Relaxed structures: MnB

In MnB, one Mn atom in 12 was replaced by Be or Zr. All runs used one cell of 24 atoms, in which the atoms and the lattice relaxed.

Be substituting for Mn in MnB (Cmcm), 1 in 12, spin-polarized, relaxed in r2SCAN:
{"group": "Imm2", "cell": {"a": 5.867, "b": 8.93, "c": 7.58}, "sites": [["B", "2a", 0, 0, 0.1945], ["B", "2b", 0, 0.5, 0.6875], ["B", "4c", 0.2498, 0, 0.0549], ["B", "4d", 0, 0.1674, 0.6939], ["B", "4d", 0, 0.333, 0.1926], ["B", "8e", 0.2488, 0.1696, 0.5583], ["Be", "2b", 0, 0.5, 0.9818], ["Mn", "2a", 0, 0, 0.4835], ["Mn", "4c", 0.2477, 0.5, 0.2643], ["Mn", "4d", 0, 0.1664, 0.9789], ["Mn", "4d", 0, 0.334, 0.4803], ["Mn", "8e", 0.249, 0.3358, 0.7724]]}

Be substituting for Mn in MnB (Cmcm), 1 in 12, spin-polarized, relaxed in PBEsol:
{"group": "Imm2", "cell": {"a": 5.839, "b": 8.717, "c": 7.471}, "sites": [["B", "2a", 0, 0, 0.1964], ["B", "2b", 0, 0.5, 0.692], ["B", "4c", 0.2491, 0.5, 0.556], ["B", "4d", 0, 0.1661, 0.6955], ["B", "4d", 0, 0.3306, 0.1943], ["B", "8e", 0.2497, 0.1682, 0.5564], ["Be", "2b", 0, 0.5, 0.9737], ["Mn", "2a", 0, 0, 0.4835], ["Mn", "4c", 0.243, 0.5, 0.2633], ["Mn", "4d", 0, 0.1665, 0.9836], ["Mn", "4d", 0, 0.3325, 0.4827], ["Mn", "8e", 0.2456, 0.3347, 0.7695]]}

Be substituting for Mn in MnB (Cmcm), 1 in 12, spin-polarized, relaxed in r2SCAN+rVV10:
{"group": "Imm2", "cell": {"a": 5.86, "b": 8.902, "c": 7.562}, "sites": [["B", "2a", 0, 0, 0.5618], ["B", "2b", 0, 0.5, 0.0553], ["B", "4c", 0.2498, 0.5, 0.1951], ["B", "4d", 0, 0.167, 0.0571], ["B", "4d", 0, 0.3326, 0.5558], ["B", "8e", 0.2489, 0.3305, 0.692], ["Be", "2a", 0, 0, 0.2691], ["Mn", "2b", 0, 0.5, 0.7666], ["Mn", "4c", 0.2478, 0, 0.9857], ["Mn", "4d", 0, 0.1659, 0.7696], ["Mn", "4d", 0, 0.3334, 0.2709], ["Mn", "8e", 0.2489, 0.1643, 0.4777]]}

Be substituting for Mn in MnB (Cmcm), 1 in 12, spin-polarized, relaxed in HSE06 (doubtful):
{"group": "Imm2", "cell": {"a": 5.882, "b": 9.243, "c": 7.804}, "sites": [["B", "2a", 0, 0, 0.195], ["B", "2b", 0, 0.5, 0.6839], ["B", "4c", 0.2495, 0, 0.0597], ["B", "4d", 0, 0.1675, 0.6911], ["B", "4d", 0, 0.3347, 0.1846], ["B", "8e", 0.249, 0.167, 0.5615], ["Be", "2b", 0, 0.5, 0.9875], ["Mn", "2a", 0, 0, 0.4799], ["Mn", "4c", 0.2466, 0.5, 0.2665], ["Mn", "4d", 0, 0.1641, 0.9786], ["Mn", "4d", 0, 0.3326, 0.4783], ["Mn", "8e", 0.249, 0.3352, 0.7726]]}

Zr substituting for Mn in MnB (Cmcm), 1 in 12, spin-polarized, relaxed in r2SCAN:
{"group": "Imm2", "cell": {"a": 5.936, "b": 9.082, "c": 7.834}, "sites": [["B", "2a", 0, 0, 0.3323], ["B", "2b", 0, 0.5, 0.8096], ["B", "4c", 0.2466, 0.5, 0.948], ["B", "4d", 0, 0.1723, 0.8011], ["B", "4d", 0, 0.3293, 0.3018], ["B", "8e", 0.2414, 0.3237, 0.4341], ["Mn", "2b", 0, 0.5, 0.5152], ["Mn", "4c", 0.2458, 0.5, 0.2292], ["Mn", "4d", 0, 0.1655, 0.5239], ["Mn", "4d", 0, 0.333, 0.0208], ["Mn", "8e", 0.2441, 0.3366, 0.7322], ["Zr", "2a", 0, 0, 0.0282]]}

Zr substituting for Mn in MnB (Cmcm), 1 in 12, spin-polarized, relaxed in PBEsol:
{"group": "Imm2", "cell": {"a": 5.91, "b": 8.902, "c": 7.694}, "sites": [["B", "2a", 0, 0, 0.334], ["B", "2b", 0, 0.5, 0.808], ["B", "4c", 0.2451, 0.5, 0.9498], ["B", "4d", 0, 0.1731, 0.7979], ["B", "4d", 0, 0.3306, 0.2993], ["B", "8e", 0.2405, 0.3245, 0.436], ["Mn", "2b", 0, 0.5, 0.5124], ["Mn", "4c", 0.2472, 0.5, 0.2318], ["Mn", "4d", 0, 0.1674, 0.5202], ["Mn", "4d", 0, 0.3307, 0.0167], ["Mn", "8e", 0.2481, 0.3364, 0.7351], ["Zr", "2a", 0, 0, 0.0301]]}

Zr substituting for Mn in MnB (Cmcm), 1 in 12, spin-polarized, relaxed in r2SCAN+rVV10:
{"group": "Imm2", "cell": {"a": 5.927, "b": 9.058, "c": 7.813}, "sites": [["B", "2a", 0, 0, 0.3322], ["B", "2b", 0, 0.5, 0.8092], ["B", "4c", 0.2464, 0.5, 0.9482], ["B", "4d", 0, 0.1723, 0.8007], ["B", "4d", 0, 0.3294, 0.3014], ["B", "8e", 0.2412, 0.3236, 0.4346], ["Mn", "2b", 0, 0.5, 0.5152], ["Mn", "4c", 0.2459, 0.5, 0.2293], ["Mn", "4d", 0, 0.1655, 0.5239], ["Mn", "4d", 0, 0.3329, 0.0207], ["Mn", "8e", 0.2443, 0.3365, 0.7321], ["Zr", "2a", 0, 0, 0.0284]]}

Zr substituting for Mn in MnB (Cmcm), 1 in 12, spin-polarized, relaxed in HSE06 (doubtful):
{"group": "Imm2", "cell": {"a": 5.99, "b": 9.667, "c": 8.134}, "sites": [["B", "2a", 0, 0, 0.1839], ["B", "2b", 0, 0.5, 0.6763], ["B", "4c", 0.2493, 0, 0.06], ["B", "4d", 0, 0.1706, 0.6906], ["B", "4d", 0, 0.3284, 0.1861], ["B", "8e", 0.2454, 0.1703, 0.5709], ["Mn", "2a", 0, 0, 0.484], ["Mn", "4c", 0.2434, 0, 0.7714], ["Mn", "4d", 0, 0.1668, 0.9793], ["Mn", "4d", 0, 0.3339, 0.4792], ["Mn", "8e", 0.2432, 0.1654, 0.2654], ["Zr", "2b", 0, 0.5, 0.9773]]}
